Relaxed structures from a DFT study of interstitial H next to interstitial O in SiGe (F-43m); an ordered alloy

They can include metastable forms, forms that only their symmetry keeps from distorting, and reference structures, such as a clean host or a free molecule. Many lattices were held, and may come from another functional. Learned potentials proposed many of the starting structures, and made any amorphous part.

A supercell with the defect (32 Ge, 1 H, 1 O and 32 Si atoms, charge +1), relaxed in r2SCAN:
66
Lattice="-0.0001 0 -11.0936 11.0935 0 0.0001 0 -11.0935 0" pbc="T T T"
Ge 2.807 -2.767 -11.063
Ge 11.077 -11.031 -11.029
Si 1.389 -9.677 -9.682
Si 6.934 -9.71 -9.713
Si 4.16 -6.933 -9.728
Si 9.702 -6.937 -9.726
Si 1.391 -4.157 -9.716
Si 6.902 -4.151 -9.74
Si 4.178 -1.377 -9.684
Si 9.697 -1.396 -9.718
Ge 8.245 -5.571 -8.403
Ge 5.524 -8.337 -8.34
Ge 11.076 -8.321 -8.315
Ge 2.792 -5.53 -8.34
Ge 5.559 -2.775 -8.308
Ge 11.092 -2.784 -8.338
Ge 2.766 -0.002 -8.315
Ge 8.313 -0.02 -8.333
Si 9.606 -4.171 -7.064
Si 1.461 -6.983 -6.972
Si 6.9 -6.948 -6.965
Si 4.16 -9.721 -6.933
Si 9.693 -9.735 -6.946
Si 4.169 -4.168 -6.931
Si 1.365 -1.386 -6.939
Si 6.95 -1.399 -6.922
Ge 10.75 -5.908 -5.91
Ge 8.195 -8.441 -5.598
Ge 5.553 -5.555 -5.552
Ge 2.784 -2.755 -5.571
Ge 0 -11.092 -5.546
Ge 2.797 -8.343 -5.517
Ge 8.344 -2.798 -5.54
Ge 5.526 -0.037 -5.548
O 0.252 -4.729 -4.491
Si 1.39 -9.718 -4.157
Si 9.57 -7.112 -4.213
Si 4.176 -6.925 -4.156
Si 6.932 -4.162 -4.171
Si 9.735 -1.39 -4.15
Si 6.873 -9.763 -4.147
Si 4.153 -1.393 -4.148
H 10.603 -4.711 -3.852
Si 1.605 -3.877 -3.852
Ge 2.8 -11.065 -2.756
Ge 0.005 -8.321 -2.795
Ge 5.562 -8.306 -2.764
Ge 8.345 -5.544 -2.814
Ge 5.56 -2.773 -2.773
Ge 8.326 -0.008 -2.78
Ge 2.851 -5.541 -2.714
Ge 0.06 -2.57 -2.591
Si 4.179 -9.683 -1.376
Si 9.71 -9.703 -1.399
Si 1.385 -6.918 -1.402
Si 6.964 -6.921 -1.391
Si 4.205 -4.147 -1.353
Si 9.745 -4.145 -1.392
Si 6.937 -1.381 -1.393
Si 1.453 -1.251 -1.245
Ge 2.763 -8.313 -0.009
Ge 8.326 -8.331 -0.009
Ge 5.561 -5.552 -0.007
Ge 0.009 -5.548 -0.001
Ge 8.313 -2.782 -0.02
Ge 5.551 0 0.001

A supercell with the defect (32 Ge, 1 H, 1 O and 32 Si atoms, charge +1), relaxed in HSE06:
66
Lattice="-0.0001 0 -11.0936 11.0935 0 0.0001 0 -11.0935 0" pbc="T T T"
Ge 2.805 -2.768 -11.063
Ge 5.551 0 -11.092
Ge 11.077 -11.032 -11.031
Si 1.389 -9.678 -9.684
Si 6.933 -9.709 -9.712
Si 4.159 -6.932 -9.727
Si 9.701 -6.935 -9.727
Si 1.389 -4.156 -9.716
Si 6.904 -4.149 -9.74
Si 4.176 -1.377 -9.685
Si 9.697 -1.395 -9.718
Ge 8.246 -5.568 -8.402
Ge 5.525 -8.334 -8.338
Ge 11.075 -8.324 -8.32
Ge 2.789 -5.531 -8.339
Ge -0.001 -2.783 -8.337
Ge 5.558 -2.774 -8.309
Ge 2.767 -0.001 -8.314
Ge 8.313 -0.019 -8.332
Si 9.606 -4.167 -7.061
Si 1.456 -6.986 -6.977
Si 6.901 -6.944 -6.964
Si 4.159 -9.717 -6.932
Si 9.692 -9.733 -6.946
Si 4.167 -4.167 -6.933
Si 1.365 -1.384 -6.939
Si 6.948 -1.397 -6.923
Ge 10.748 -5.906 -5.906
Ge 8.195 -8.44 -5.598
Ge 5.553 -5.553 -5.552
Ge 2.787 -2.751 -5.572
Ge 11.092 -11.091 -5.546
Ge 2.794 -8.34 -5.518
Ge 8.341 -2.796 -5.54
Ge 5.526 -0.035 -5.548
O 0.266 -4.748 -4.489
Si 1.388 -9.716 -4.158
Si 9.567 -7.11 -4.211
Si 4.174 -6.925 -4.157
Si 6.931 -4.161 -4.171
Si 9.732 -1.389 -4.152
Si 6.873 -9.763 -4.147
Si 4.154 -1.391 -4.148
Si 1.61 -3.878 -3.852
H 10.626 -4.73 -3.846
Ge 2.797 -11.067 -2.759
Ge 0.004 -8.321 -2.793
Ge 5.56 -8.308 -2.765
Ge 8.341 -5.545 -2.812
Ge 5.561 -2.772 -2.772
Ge 8.326 -0.008 -2.779
Ge 2.856 -5.542 -2.708
Ge 0.059 -2.574 -2.596
Si 4.176 -9.684 -1.378
Si 9.709 -9.702 -1.398
Si 1.384 -6.918 -1.401
Si 6.96 -6.922 -1.391
Si 4.207 -4.145 -1.351
Si 9.743 -4.145 -1.395
Si 6.937 -1.379 -1.393
Si 1.45 -1.254 -1.249
Ge 2.764 -8.313 -0.009
Ge 8.325 -8.331 -0.009
Ge 5.562 -5.552 -0.004
Ge 0.008 -5.547 -0.001
Ge 8.316 -2.781 -0.02

A supercell with the defect (32 Ge, 1 H, 1 O and 32 Si atoms, charge +1), relaxed in PBEsol:
66
Lattice="-0.0001 0 -11.0936 11.0935 0 0.0001 0 -11.0935 0" pbc="T T T"
Ge 2.806 -2.773 -11.068
Ge 11.073 -11.023 -11.023
Si 1.388 -9.67 -9.675
Si 6.933 -9.709 -9.713
Si 4.163 -6.934 -9.732
Si 9.703 -6.937 -9.727
Si 1.39 -4.157 -9.717
Si 6.901 -4.149 -9.744
Si 4.176 -1.38 -9.689
Si 9.694 -1.398 -9.721
Ge 8.246 -5.568 -8.407
Ge 5.527 -8.334 -8.339
Ge 11.078 -8.31 -8.305
Ge 2.797 -5.529 -8.345
Ge 0 -2.78 -8.34
Ge 5.561 -2.772 -8.309
Ge 2.768 -0.001 -8.319
Ge 8.316 -0.017 -8.335
Si 9.608 -4.166 -7.067
Si 1.472 -6.976 -6.965
Si 6.905 -6.943 -6.966
Si 4.163 -9.722 -6.935
Si 9.694 -9.732 -6.946
Si 4.172 -4.169 -6.935
Si 1.365 -1.38 -6.943
Si 6.953 -1.396 -6.924
Ge 10.747 -5.908 -5.911
Ge 8.186 -8.449 -5.6
Ge 5.555 -5.555 -5.553
Ge 2.774 -2.764 -5.58
Ge 11.092 -11.091 -5.546
Ge 2.8 -8.349 -5.516
Ge 8.344 -2.799 -5.543
Ge 5.522 -0.044 -5.549
O 0.228 -4.727 -4.47
Si 1.388 -9.719 -4.156
Si 9.567 -7.119 -4.215
Si 4.178 -6.929 -4.158
Si 6.931 -4.161 -4.173
Si 4.145 -1.402 -4.152
Si 9.733 -1.393 -4.154
Si 6.865 -9.769 -4.143
H 10.58 -4.739 -3.799
Si 1.603 -3.875 -3.845
Ge 2.802 -11.066 -2.76
Ge 0.007 -8.319 -2.793
Ge 5.566 -8.303 -2.76
Ge 8.352 -5.541 -2.821
Ge 5.561 -2.772 -2.775
Ge 8.328 -0.009 -2.782
Ge 2.855 -5.546 -2.718
Ge 0.06 -2.558 -2.587
Si 4.18 -9.684 -1.378
Si 9.711 -9.703 -1.402
Si 1.388 -6.918 -1.402
Si 6.972 -6.916 -1.392
Si 4.207 -4.148 -1.358
Si 9.751 -4.144 -1.398
Si 6.937 -1.379 -1.395
Si 1.458 -1.24 -1.236
Ge 2.763 -8.316 -0.01
Ge 8.328 -8.333 -0.009
Ge 5.563 -5.552 -0.01
Ge 0.01 -5.549 -0.002
Ge 8.314 -2.785 -0.026
Ge 5.552 -0.001 0

A supercell with the defect (32 Ge, 1 H, 1 O and 32 Si atoms, charge +1), relaxed in RPBE:
66
Lattice="-0.0001 0 -11.0936 11.0935 0 0.0001 0 -11.0935 0" pbc="T T T"
Ge 2.808 -2.772 -11.065
Ge 11.072 -11.023 -11.023
Si 1.39 -9.672 -9.678
Si 6.933 -9.709 -9.712
Si 4.16 -6.934 -9.729
Si 9.703 -6.937 -9.727
Si 1.39 -4.157 -9.718
Si 6.899 -4.147 -9.745
Si 4.178 -1.378 -9.686
Si 9.695 -1.398 -9.72
Ge 8.242 -5.568 -8.41
Ge 5.525 -8.334 -8.339
Ge 11.078 -8.314 -8.311
Ge 2.793 -5.529 -8.343
Ge 0 -2.781 -8.339
Ge 5.56 -2.772 -8.307
Ge 2.767 -0.001 -8.317
Ge 8.314 -0.019 -8.334
Si 9.605 -4.166 -7.069
Si 1.471 -6.982 -6.969
Si 6.903 -6.943 -6.966
Si 4.161 -9.722 -6.933
Si 9.694 -9.733 -6.948
Si 4.17 -4.169 -6.933
Si 1.364 -1.382 -6.941
Si 6.953 -1.398 -6.921
Ge 10.738 -5.922 -5.925
Ge 8.186 -8.449 -5.602
Ge 5.554 -5.554 -5.553
Ge 2.778 -2.76 -5.579
Ge 11.091 -11.091 -5.546
Ge 2.799 -8.347 -5.515
Ge 8.345 -2.798 -5.541
Ge 5.523 -0.043 -5.549
O 0.237 -4.721 -4.478
Si 1.388 -9.719 -4.156
Si 9.564 -7.119 -4.213
Si 4.178 -6.927 -4.158
Si 6.931 -4.161 -4.172
Si 4.147 -1.4 -4.151
Si 9.734 -1.392 -4.152
Si 6.866 -9.769 -4.143
H 10.607 -4.751 -3.805
Si 1.612 -3.867 -3.838
Ge 2.801 -11.065 -2.76
Ge 0.006 -8.318 -2.795
Ge 5.564 -8.304 -2.762
Ge 8.347 -5.543 -2.817
Ge 5.561 -2.771 -2.774
Ge 8.328 -0.008 -2.783
Ge 2.856 -5.547 -2.714
Ge 0.059 -2.555 -2.582
Si 4.18 -9.683 -1.378
Si 9.711 -9.702 -1.402
Si 1.386 -6.917 -1.402
Si 6.969 -6.919 -1.391
Si 4.208 -4.147 -1.356
Si 9.748 -4.143 -1.399
Si 6.937 -1.378 -1.395
Si 1.459 -1.239 -1.233
Ge 2.763 -8.314 -0.01
Ge 8.327 -8.333 -0.009
Ge 5.561 -5.554 -0.008
Ge 0.008 -5.547 -0.003
Ge 8.314 -2.784 -0.025
Ge 5.551 0 0
